Relaxed structures from a DFT study of interstitial N at the 1/2⟨110⟩ edge dislocation in Rh (Fm-3m)

They can include metastable forms and reference structures, such as a clean host or a free molecule. Learned potentials proposed many of the starting structures, and made any amorphous part.

The defect in the dipole's cell (NRh744), relaxed in PBEsol with the first 504 atoms held:
745
Lattice="41.6992 0 0 0.0692 26.1953 2.3156 0 0 9.2623" pbc="T T T"
Rh 36.153 1.019 0.745
Rh 14 1.176 0.719
Rh 38.925 1.153 0.724
Rh 0.006 1.285 0.7
Rh 11.214 1.309 0.691
Rh 2.791 1.379 0.671
Rh 5.601 1.407 0.656
Rh 8.422 1.389 0.664
Rh 22.491 7.32 0.716
Rh 25.157 7.276 0.715
Rh 27.825 7.275 0.715
Rh 30.493 7.317 0.715
Rh 19.832 7.403 0.717
Rh 33.156 7.396 0.716
Rh 17.188 7.516 0.725
Rh 35.806 7.503 0.72
Rh 38.43 7.634 0.739
Rh 33.389 0.894 0.767
Rh 14.578 7.658 0.751
Rh 12.017 7.824 0.811
Rh 41.007 7.792 0.788
Rh 1.848 7.905 0.868
Rh 4.384 7.889 0.949
Rh 9.481 7.899 0.9
Rh 6.939 7.875 0.963
Rh 7.033 3.547 1.344
Rh 12.718 3.399 1.441
Rh 1.308 3.503 1.411
Rh 9.903 3.521 1.391
Rh 4.162 3.551 1.354
Rh 31.953 3.004 1.519
Rh 34.696 3.109 1.502
Rh 37.447 3.234 1.481
Rh 15.493 3.253 1.474
Rh 40.213 3.371 1.452
Rh 21.224 9.548 1.485
Rh 23.859 9.484 1.477
Rh 26.498 9.463 1.474
Rh 29.138 9.481 1.477
Rh 31.776 9.541 1.483
Rh 18.597 9.649 1.496
Rh 34.407 9.638 1.492
Rh 15.987 9.783 1.515
Rh 37.022 9.764 1.509
Rh 13.395 9.936 1.548
Rh 39.62 9.91 1.537
Rh 34.248 16.243 1.51
Rh 36.844 16.389 1.54
Rh 0.509 10.043 1.577
Rh 3.093 10.103 1.615
Rh 5.663 10.103 1.632
Rh 8.229 10.099 1.623
Rh 10.809 10.058 1.59
Rh 13.569 16.535 1.557
Rh 39.457 16.518 1.558
Rh 0.388 16.619 1.567
Rh 10.941 16.633 1.568
Rh 3.026 16.684 1.574
Rh 5.665 16.708 1.577
Rh 8.304 16.691 1.575
Rh 5.607 5.671 1.94
Rh 2.731 5.662 2.002
Rh 8.459 5.662 1.965
Rh 11.401 5.601 2.108
Rh 16.992 5.339 2.244
Rh 35.967 5.327 2.25
Rh 14.24 5.472 2.208
Rh 38.702 5.452 2.223
Rh 41.498 5.583 2.156
Rh 30.432 11.698 2.241
Rh 7.062 25.436 2.25
Rh 27.836 5.09 2.277
Rh 30.541 5.136 2.273
Rh 19.714 5.225 2.262
Rh 33.25 5.219 2.264
Rh 33.052 11.78 2.257
Rh 17.351 11.916 2.278
Rh 35.662 11.901 2.276
Rh 38.263 12.043 2.299
Rh 14.754 12.065 2.305
Rh 12.157 12.201 2.336
Rh 40.862 12.181 2.328
Rh 35.438 18.519 2.309
Rh 38.056 18.652 2.33
Rh 1.667 18.846 2.336
Rh 12.33 18.779 2.334
Rh 40.704 18.763 2.335
Rh 4.334 18.893 2.336
Rh 7.002 18.897 2.336
Rh 9.669 18.858 2.336
Rh 34.92 25 2.33
Rh 37.693 25.135 2.309
Rh 12.598 25.284 2.283
Rh 40.458 25.262 2.287
Rh 1.52 25.368 2.266
Rh 4.286 25.429 2.251
Rh 9.834 25.385 2.261
Rh 1.765 12.274 2.36
Rh 4.365 12.309 2.383
Rh 6.959 12.308 2.386
Rh 9.555 12.281 2.368
Rh 37.538 1.086 3.05
Rh 12.607 1.247 3.021
Rh 40.314 1.221 3.028
Rh 1.398 1.339 3
Rh 4.191 1.401 2.976
Rh 7.014 1.404 2.972
Rh 9.82 1.358 2.991
Rh 23.824 7.293 3.031
Rh 26.491 7.27 3.03
Rh 29.16 7.291 3.031
Rh 21.16 7.357 3.032
Rh 31.826 7.352 3.031
Rh 34.484 7.447 3.033
Rh 18.507 7.456 3.035
Rh 15.878 7.583 3.05
Rh 37.122 7.566 3.042
Rh 31.704 13.924 3.019
Rh 34.305 14.039 3.05
Rh 34.77 0.955 3.071
Rh 13.291 7.742 3.093
Rh 39.725 7.71 3.074
Rh 0.58 7.864 3.14
Rh 36.904 14.182 3.078
Rh 13.514 14.338 3.102
Rh 39.507 14.319 3.099
Rh 0.423 14.427 3.116
Rh 10.9 14.44 3.12
Rh 3.044 14.491 3.131
Rh 5.663 14.512 3.139
Rh 8.281 14.496 3.134
Rh 36.52 20.767 3.131
Rh 39.245 20.887 3.111
Rh 0.26 20.987 3.099
Rh 11.084 21.003 3.098
Rh 2.967 21.057 3.092
Rh 5.671 21.086 3.089
Rh 8.376 21.067 3.091
Rh 3.115 7.908 3.229
Rh 10.748 7.88 3.169
Rh 5.66 7.875 3.282
Rh 8.213 7.888 3.255
Rh 2.727 3.541 3.696
Rh 5.598 3.55 3.658
Rh 8.47 3.543 3.677
Rh 11.318 3.47 3.736
Rh 30.584 2.962 3.841
Rh 33.324 3.054 3.827
Rh 16.875 3.184 3.803
Rh 36.07 3.17 3.808
Rh 14.108 3.325 3.774
Rh 38.828 3.302 3.783
Rh 41.604 3.441 3.75
Rh 22.541 9.511 3.796
Rh 25.179 9.468 3.791
Rh 27.818 9.467 3.79
Rh 30.457 9.506 3.795
Rh 19.909 9.594 3.805
Rh 33.093 9.586 3.803
Rh 17.29 9.713 3.82
Rh 35.717 9.698 3.815
Rh 38.323 9.835 3.837
Rh 14.689 9.859 3.846
Rh 35.545 16.317 3.842
Rh 1.567 23.199 3.843
Rh 9.782 23.215 3.841
Rh 4.304 23.256 3.836
Rh 7.043 23.263 3.835
Rh 12.102 10.006 3.884
Rh 40.914 9.983 3.872
Rh 1.802 10.084 3.913
Rh 4.38 10.106 3.942
Rh 6.945 10.101 3.946
Rh 9.517 10.087 3.924
Rh 38.149 16.457 3.866
Rh 12.256 16.589 3.879
Rh 40.77 16.573 3.879
Rh 1.706 16.656 3.886
Rh 4.346 16.701 3.892
Rh 6.985 16.704 3.892
Rh 9.623 16.667 3.887
Rh 35.018 22.852 3.903
Rh 37.778 22.985 3.877
Rh 12.524 23.124 3.856
Rh 40.526 23.104 3.858
Rh 9.921 5.642 4.338
Rh 4.181 5.672 4.271
Rh 7.027 5.668 4.258
Rh 1.252 5.631 4.398
Rh 15.623 5.404 4.545
Rh 12.839 5.542 4.488
Rh 40.089 5.519 4.515
Rh 26.484 5.084 4.593
Rh 29.188 5.107 4.591
Rh 21.071 5.178 4.583
Rh 31.895 5.173 4.585
Rh 18.355 5.279 4.57
Rh 34.607 5.27 4.573
Rh 37.33 5.388 4.554
Rh 29.122 11.675 4.55
Rh 31.743 11.733 4.564
Rh 34.359 11.836 4.581
Rh 16.052 11.989 4.606
Rh 36.964 11.971 4.602
Rh 13.456 12.138 4.636
Rh 39.562 12.115 4.629
Rh 34.145 18.441 4.602
Rh 36.742 18.589 4.638
Rh 39.378 18.711 4.65
Rh 36.308 25.068 4.635
Rh 39.076 25.2 4.614
Rh 0.14 25.319 4.592
Rh 11.216 25.34 4.587
Rh 2.901 25.405 4.573
Rh 5.673 25.44 4.565
Rh 8.449 25.417 4.569
Rh 0.464 12.235 4.659
Rh 10.856 12.248 4.668
Rh 3.066 12.298 4.689
Rh 5.662 12.311 4.703
Rh 8.256 12.3 4.695
Rh 0.334 18.808 4.651
Rh 11.001 18.823 4.651
Rh 3 18.874 4.652
Rh 5.669 18.9 4.652
Rh 8.336 18.883 4.652
Rh 33.53 24.933 4.658
Rh 0.006 1.285 5.331
Rh 11.214 1.309 5.322
Rh 2.791 1.379 5.302
Rh 5.601 1.407 5.287
Rh 8.422 1.389 5.295
Rh 22.491 7.32 5.347
Rh 25.157 7.276 5.346
Rh 27.825 7.275 5.346
Rh 30.493 7.317 5.347
Rh 19.832 7.403 5.348
Rh 33.156 7.396 5.347
Rh 33.389 0.894 5.398
Rh 36.153 1.019 5.376
Rh 14 1.176 5.35
Rh 38.925 1.153 5.355
Rh 17.188 7.516 5.356
Rh 35.806 7.503 5.351
Rh 38.43 7.634 5.37
Rh 14.578 7.658 5.382
Rh 12.017 7.824 5.443
Rh 41.007 7.792 5.419
Rh 33.005 13.975 5.351
Rh 35.604 14.11 5.38
Rh 14.817 14.272 5.407
Rh 38.204 14.253 5.405
Rh 12.208 14.394 5.427
Rh 40.813 14.378 5.423
Rh 1.733 14.465 5.44
Rh 9.59 14.474 5.443
Rh 37.885 20.829 5.435
Rh 40.603 20.94 5.42
Rh 1.614 21.026 5.41
Rh 9.729 21.04 5.409
Rh 12.44 20.958 5.419
Rh 4.32 21.077 5.406
Rh 7.023 21.083 5.405
Rh 1.848 7.905 5.5
Rh 9.481 7.899 5.531
Rh 4.354 14.506 5.452
Rh 6.972 14.509 5.454
Rh 35.145 20.702 5.464
Rh 4.384 7.889 5.58
Rh 6.939 7.875 5.594
Rh 1.308 3.503 6.042
Rh 7.033 3.547 5.975
Rh 9.903 3.521 6.022
Rh 4.162 3.551 5.985
Rh 34.696 3.109 6.133
Rh 37.447 3.234 6.112
Rh 15.493 3.252 6.105
Rh 12.718 3.399 6.072
Rh 40.213 3.371 6.083
Rh 21.224 9.548 6.116
Rh 23.859 9.484 6.108
Rh 26.498 9.463 6.105
Rh 29.138 9.481 6.108
Rh 31.776 9.541 6.114
Rh 18.597 9.649 6.127
Rh 34.407 9.638 6.123
Rh 15.987 9.783 6.147
Rh 37.022 9.764 6.14
Rh 34.248 16.243 6.141
Rh 5.673 23.266 6.15
Rh 31.953 3.004 6.15
Rh 13.395 9.936 6.179
Rh 39.62 9.91 6.169
Rh 0.509 10.043 6.208
Rh 3.093 10.103 6.246
Rh 10.809 10.058 6.221
Rh 36.844 16.389 6.171
Rh 13.569 16.535 6.188
Rh 39.457 16.518 6.189
Rh 0.388 16.619 6.198
Rh 10.941 16.633 6.199
Rh 3.026 16.684 6.205
Rh 5.665 16.708 6.208
Rh 8.304 16.691 6.206
Rh 36.4 22.92 6.205
Rh 39.153 23.047 6.183
Rh 0.198 23.155 6.166
Rh 2.935 23.233 6.154
Rh 8.413 23.245 6.153
Rh 11.152 23.174 6.163
Rh 5.663 10.103 6.263
Rh 8.229 10.099 6.254
Rh 2.731 5.662 6.633
Rh 5.607 5.671 6.571
Rh 8.459 5.662 6.597
Rh 11.401 5.601 6.739
Rh 14.24 5.472 6.839
Rh 41.498 5.583 6.787
Rh 27.836 5.09 6.908
Rh 30.541 5.136 6.904
Rh 19.714 5.225 6.893
Rh 33.25 5.219 6.895
Rh 16.992 5.339 6.875
Rh 35.967 5.327 6.881
Rh 38.702 5.452 6.854
Rh 30.432 11.698 6.872
Rh 33.052 11.78 6.888
Rh 17.351 11.916 6.909
Rh 35.662 11.901 6.907
Rh 38.263 12.043 6.93
Rh 14.754 12.065 6.936
Rh 35.438 18.519 6.94
Rh 37.693 25.135 6.94
Rh 12.598 25.284 6.914
Rh 40.458 25.262 6.919
Rh 1.52 25.368 6.897
Rh 4.286 25.429 6.883
Rh 7.062 25.436 6.881
Rh 9.834 25.385 6.892
Rh 12.157 12.201 6.967
Rh 40.862 12.181 6.959
Rh 1.765 12.274 6.991
Rh 4.365 12.309 7.014
Rh 6.959 12.308 7.017
Rh 9.555 12.281 6.999
Rh 38.056 18.652 6.961
Rh 1.667 18.846 6.967
Rh 12.33 18.779 6.965
Rh 40.704 18.763 6.967
Rh 4.334 18.893 6.967
Rh 7.002 18.897 6.967
Rh 9.669 18.858 6.967
Rh 34.92 25 6.961
Rh 1.398 1.339 7.631
Rh 4.191 1.401 7.607
Rh 7.014 1.404 7.603
Rh 9.82 1.358 7.622
Rh 31.704 13.924 7.65
Rh 34.77 0.955 7.702
Rh 37.538 1.086 7.681
Rh 12.607 1.247 7.652
Rh 40.314 1.221 7.659
Rh 23.824 7.293 7.662
Rh 26.491 7.27 7.661
Rh 29.16 7.291 7.662
Rh 21.16 7.357 7.663
Rh 31.826 7.352 7.662
Rh 34.484 7.447 7.663
Rh 18.507 7.456 7.666
Rh 15.878 7.583 7.681
Rh 37.122 7.566 7.673
Rh 13.291 7.742 7.723
Rh 39.725 7.71 7.705
Rh 34.305 14.039 7.682
Rh 36.904 14.182 7.709
Rh 13.514 14.338 7.733
Rh 39.507 14.319 7.73
Rh 0.423 14.427 7.747
Rh 39.245 20.887 7.742
Rh 0.26 20.987 7.73
Rh 11.084 21.003 7.729
Rh 2.967 21.057 7.723
Rh 5.671 21.086 7.721
Rh 8.376 21.067 7.722
Rh 0.58 7.864 7.771
Rh 10.748 7.88 7.8
Rh 10.9 14.44 7.751
Rh 3.044 14.491 7.762
Rh 5.663 14.512 7.77
Rh 8.281 14.496 7.765
Rh 36.52 20.767 7.763
Rh 3.115 7.909 7.86
Rh 5.66 7.875 7.913
Rh 8.213 7.888 7.885
Rh 2.727 3.541 8.327
Rh 5.598 3.55 8.288
Rh 8.47 3.543 8.308
Rh 16.874 3.183 8.434
Rh 36.07 3.17 8.439
Rh 14.108 3.325 8.405
Rh 38.828 3.302 8.414
Rh 41.604 3.441 8.381
Rh 11.318 3.469 8.366
Rh 22.541 9.511 8.427
Rh 25.179 9.468 8.421
Rh 27.818 9.467 8.421
Rh 30.457 9.506 8.426
Rh 19.909 9.594 8.436
Rh 33.093 9.586 8.434
Rh 35.717 9.698 8.446
Rh 30.584 2.962 8.472
Rh 33.324 3.054 8.457
Rh 17.29 9.713 8.451
Rh 38.323 9.835 8.468
Rh 14.689 9.859 8.477
Rh 12.102 10.006 8.515
Rh 40.914 9.983 8.503
Rh 1.802 10.084 8.544
Rh 35.545 16.317 8.473
Rh 38.149 16.457 8.497
Rh 12.256 16.589 8.51
Rh 40.77 16.573 8.51
Rh 1.706 16.656 8.517
Rh 4.346 16.701 8.523
Rh 6.985 16.704 8.523
Rh 9.623 16.667 8.518
Rh 35.018 22.852 8.534
Rh 37.778 22.985 8.508
Rh 12.524 23.124 8.487
Rh 40.526 23.104 8.489
Rh 1.567 23.199 8.474
Rh 9.782 23.215 8.472
Rh 4.304 23.256 8.467
Rh 7.043 23.263 8.466
Rh 4.38 10.106 8.573
Rh 6.945 10.101 8.577
Rh 9.517 10.087 8.555
Rh 4.181 5.672 8.902
Rh 7.027 5.668 8.889
Rh 1.251 5.631 9.029
Rh 9.921 5.642 8.969
Rh 12.839 5.542 9.119
Rh 40.089 5.519 9.145
Rh 26.484 5.084 9.224
Rh 29.188 5.107 9.222
Rh 21.071 5.178 9.214
Rh 31.895 5.173 9.216
Rh 18.355 5.279 9.201
Rh 34.607 5.27 9.204
Rh 15.623 5.404 9.176
Rh 37.33 5.388 9.185
Rh 29.122 11.675 9.181
Rh 31.743 11.733 9.195
Rh 34.359 11.836 9.212
Rh 16.052 11.989 9.237
Rh 36.964 11.971 9.233
Rh 34.145 18.441 9.233
Rh 39.076 25.2 9.245
Rh 0.14 25.319 9.223
Rh 11.216 25.34 9.218
Rh 2.901 25.405 9.204
Rh 5.673 25.44 9.196
Rh 8.449 25.417 9.2
Rh 13.456 12.138 9.266
Rh 39.562 12.115 9.259
Rh 0.464 12.235 9.29
Rh 10.856 12.248 9.299
Rh 3.066 12.298 9.32
Rh 5.662 12.311 9.334
Rh 8.256 12.3 9.326
Rh 36.742 18.589 9.269
Rh 39.378 18.711 9.28
Rh 0.334 18.808 9.282
Rh 11.001 18.823 9.282
Rh 3 18.874 9.282
Rh 5.669 18.9 9.283
Rh 8.336 18.883 9.282
Rh 33.53 24.933 9.288
Rh 36.308 25.068 9.266
Rh 33.005 13.975 9.982
Rh 35.604 14.11 10.011
Rh 14.817 14.272 10.038
Rh 38.204 14.253 10.035
Rh 1.614 21.026 10.041
Rh 9.729 21.04 10.04
Rh 12.44 20.958 10.05
Rh 4.32 21.078 10.036
Rh 7.023 21.083 10.036
Rh 12.208 14.394 10.057
Rh 40.813 14.378 10.054
Rh 1.733 14.465 10.071
Rh 4.354 14.506 10.083
Rh 6.972 14.509 10.085
Rh 9.59 14.474 10.074
Rh 35.145 20.702 10.095
Rh 37.885 20.829 10.066
Rh 40.603 20.94 10.051
Rh 36.4 22.92 10.836
Rh 39.153 23.047 10.813
Rh 0.198 23.155 10.796
Rh 2.935 23.233 10.785
Rh 8.413 23.245 10.784
Rh 11.152 23.174 10.794
Rh 5.673 23.266 10.781
Rh 16.775 1.041 0.738
Rh 25.086 0.729 0.787
Rh 27.863 0.736 0.793
Rh 22.311 0.796 0.771
Rh 30.632 0.797 0.786
Rh 19.546 0.908 0.752
Rh 23.952 16.042 1.441
Rh 26.518 16.045 1.43
Rh 29.084 16.056 1.441
Rh 23.74 2.927 1.522
Rh 26.477 2.9 1.527
Rh 29.215 2.931 1.527
Rh 21 3.009 1.511
Rh 18.251 3.123 1.495
Rh 21.364 16.116 1.481
Rh 31.664 16.115 1.474
Rh 18.778 16.262 1.516
Rh 16.184 16.408 1.542
Rh 25.251 18.261 2.113
Rh 27.797 18.258 2.12
Rh 22.574 11.698 2.247
Rh 25.195 11.656 2.234
Rh 27.814 11.655 2.231
Rh 22.732 18.225 2.197
Rh 30.33 18.257 2.187
Rh 22.427 5.137 2.27
Rh 25.132 5.089 2.275
Rh 19.956 11.788 2.26
Rh 20.184 18.397 2.27
Rh 32.866 18.362 2.26
Rh 17.597 18.539 2.312
Rh 14.975 18.669 2.327
Rh 20.921 24.88 2.335
Rh 18.127 25.025 2.318
Rh 15.358 25.161 2.302
Rh 23.718 24.787 2.351
Rh 26.543 24.752 2.381
Rh 29.368 24.79 2.379
Rh 32.147 24.877 2.354
Rh 15.386 1.111 3.045
Rh 26.511 13.844 2.985
Rh 21.312 13.925 3.028
Rh 23.915 13.859 2.997
Rh 29.105 13.862 2.994
Rh 23.699 0.748 3.096
Rh 26.479 0.731 3.112
Rh 29.251 0.762 3.107
Rh 32.012 0.843 3.093
Rh 20.927 0.851 3.081
Rh 18.16 0.975 3.061
Rh 18.714 14.057 3.056
Rh 16.118 14.202 3.08
Rh 21.806 20.447 3.096
Rh 19.161 20.655 3.134
Rh 16.467 20.787 3.114
Rh 13.778 20.905 3.105
Rh 33.762 20.637 3.173
Rh 30.932 20.531 3.287
Rh 25.206 20.479 3.431
Rh 28.052 20.486 3.402
Rh 25.238 16.041 3.746
Rh 27.799 16.048 3.749
Rh 25.109 2.906 3.84
Rh 27.847 2.911 3.844
Rh 22.371 2.962 3.832
Rh 19.625 3.066 3.821
Rh 22.657 16.065 3.778
Rh 30.373 16.075 3.771
Rh 20.072 16.183 3.814
Rh 32.956 16.172 3.808
Rh 17.483 16.337 3.846
Rh 14.879 16.474 3.866
Rh 20.759 22.741 3.922
Rh 32.251 22.722 3.938
Rh 18 22.88 3.888
Rh 15.258 23.012 3.87
N 23.428 20.859 3.975
Rh 26.636 22.617 4.019
Rh 29.45 22.631 3.986
Rh 23.651 22.743 3.971
Rh 26.532 18.277 4.423
Rh 26.504 11.652 4.547
Rh 23.995 18.19 4.485
Rh 29.067 18.247 4.465
Rh 31.597 18.293 4.542
Rh 23.78 5.108 4.589
Rh 21.265 11.738 4.569
Rh 23.885 11.672 4.555
Rh 18.653 11.849 4.585
Rh 21.455 18.285 4.561
Rh 18.896 18.466 4.61
Rh 16.29 18.605 4.637
Rh 13.655 18.726 4.647
Rh 19.513 24.96 4.644
Rh 16.741 25.096 4.627
Rh 13.975 25.226 4.608
Rh 22.296 24.831 4.668
Rh 25.173 24.761 4.701
Rh 27.967 24.773 4.703
Rh 30.76 24.829 4.684
Rh 25.214 13.848 5.305
Rh 22.613 13.884 5.329
Rh 27.807 13.851 5.304
Rh 30.405 13.886 5.322
Rh 25.081 0.725 5.418
Rh 27.865 0.737 5.427
Rh 22.317 0.789 5.403
Rh 30.632 0.798 5.418
Rh 19.547 0.906 5.386
Rh 16.775 1.04 5.369
Rh 20.011 13.984 5.358
Rh 17.416 14.129 5.385
Rh 17.846 20.723 5.436
Rh 15.139 20.849 5.425
Rh 20.612 20.575 5.492
Rh 32.352 20.576 5.537
Rh 29.444 20.501 5.682
Rh 23.674 20.436 5.815
Rh 26.622 20.486 5.758
Rh 21.001 3.007 6.141
Rh 18.251 3.122 6.127
Rh 23.948 16.046 6.083
Rh 21.363 16.108 6.116
Rh 26.514 16.054 6.062
Rh 29.083 16.056 6.072
Rh 31.664 16.114 6.105
Rh 18.779 16.261 6.148
Rh 23.74 2.928 6.151
Rh 26.476 2.899 6.157
Rh 29.216 2.932 6.159
Rh 16.184 16.408 6.173
Rh 19.394 22.805 6.215
Rh 33.64 22.785 6.234
Rh 16.633 22.947 6.196
Rh 13.889 23.07 6.178
Rh 25.179 22.606 6.346
Rh 28.015 22.623 6.33
Rh 22.168 22.654 6.266
Rh 30.851 22.662 6.277
Rh 22.708 18.226 6.844
Rh 25.252 18.289 6.758
Rh 27.799 18.261 6.756
Rh 30.331 18.255 6.816
Rh 22.427 5.137 6.901
Rh 25.132 5.088 6.906
Rh 22.575 11.698 6.878
Rh 25.194 11.658 6.865
Rh 27.813 11.657 6.863
Rh 19.957 11.788 6.893
Rh 20.179 18.377 6.897
Rh 32.866 18.361 6.891
Rh 17.598 18.538 6.943
Rh 15.358 25.16 6.933
Rh 14.975 18.668 6.958
Rh 23.723 24.757 6.982
Rh 26.559 24.762 7.023
Rh 29.37 24.792 7.012
Rh 20.915 24.885 6.969
Rh 32.147 24.876 6.985
Rh 18.128 25.025 6.95
Rh 26.51 13.849 7.616
Rh 23.914 13.862 7.63
Rh 29.105 13.863 7.626
Rh 26.472 0.722 7.738
Rh 20.93 0.844 7.709
Rh 23.698 0.756 7.724
Rh 29.251 0.762 7.739
Rh 32.012 0.842 7.724
Rh 18.162 0.972 7.692
Rh 15.387 1.109 7.675
Rh 21.311 13.925 7.661
Rh 18.713 14.056 7.688
Rh 16.117 14.201 7.711
Rh 16.494 20.787 7.746
Rh 13.787 20.905 7.736
Rh 33.762 20.636 7.804
Rh 19.219 20.652 7.754
Rh 22.095 20.523 7.919
Rh 30.901 20.529 7.925
Rh 28 20.491 8.048
Rh 25.178 20.494 8.103
Rh 19.628 3.062 8.449
Rh 22.658 16.07 8.413
Rh 25.235 16.053 8.382
Rh 27.797 16.053 8.38
Rh 30.372 16.075 8.402
Rh 20.073 16.186 8.446
Rh 32.956 16.172 8.439
Rh 25.108 2.906 8.471
Rh 27.844 2.908 8.474
Rh 22.371 2.962 8.463
Rh 17.484 16.337 8.478
Rh 14.88 16.474 8.498
Rh 20.778 22.727 8.54
Rh 18.012 22.878 8.518
Rh 15.26 23.009 8.5
Rh 23.64 22.59 8.589
Rh 29.437 22.63 8.619
Rh 32.248 22.717 8.566
Rh 26.588 22.618 8.654
Rh 23.98 18.253 9.103
Rh 26.525 18.282 9.058
Rh 29.066 18.252 9.095
Rh 23.78 5.107 9.22
Rh 21.264 11.738 9.201
Rh 23.884 11.67 9.186
Rh 26.505 11.652 9.177
Rh 18.653 11.85 9.216
Rh 21.448 18.299 9.19
Rh 31.596 18.293 9.173
Rh 18.894 18.466 9.239
Rh 13.976 25.225 9.239
Rh 16.29 18.605 9.266
Rh 13.655 18.727 9.278
Rh 25.121 24.75 9.316
Rh 22.323 24.818 9.287
Rh 27.97 24.771 9.335
Rh 30.758 24.827 9.315
Rh 19.522 24.952 9.273
Rh 16.743 25.093 9.257
Rh 25.215 13.845 9.934
Rh 27.807 13.85 9.934
Rh 22.613 13.885 9.959
Rh 30.405 13.886 9.953
Rh 20.012 13.988 9.99
Rh 17.415 14.126 10.015
Rh 20.547 20.581 10.064
Rh 17.839 20.725 10.067
Rh 15.137 20.848 10.055
Rh 32.353 20.575 10.163
Rh 23.639 20.499 10.319
Rh 29.447 20.503 10.315
Rh 26.603 20.488 10.398
Rh 22.184 22.659 10.849
Rh 19.396 22.81 10.849
Rh 16.63 22.946 10.823
Rh 13.888 23.07 10.808
Rh 25.121 22.61 10.915
Rh 30.854 22.663 10.905
Rh 33.639 22.785 10.864
Rh 28.013 22.621 10.955
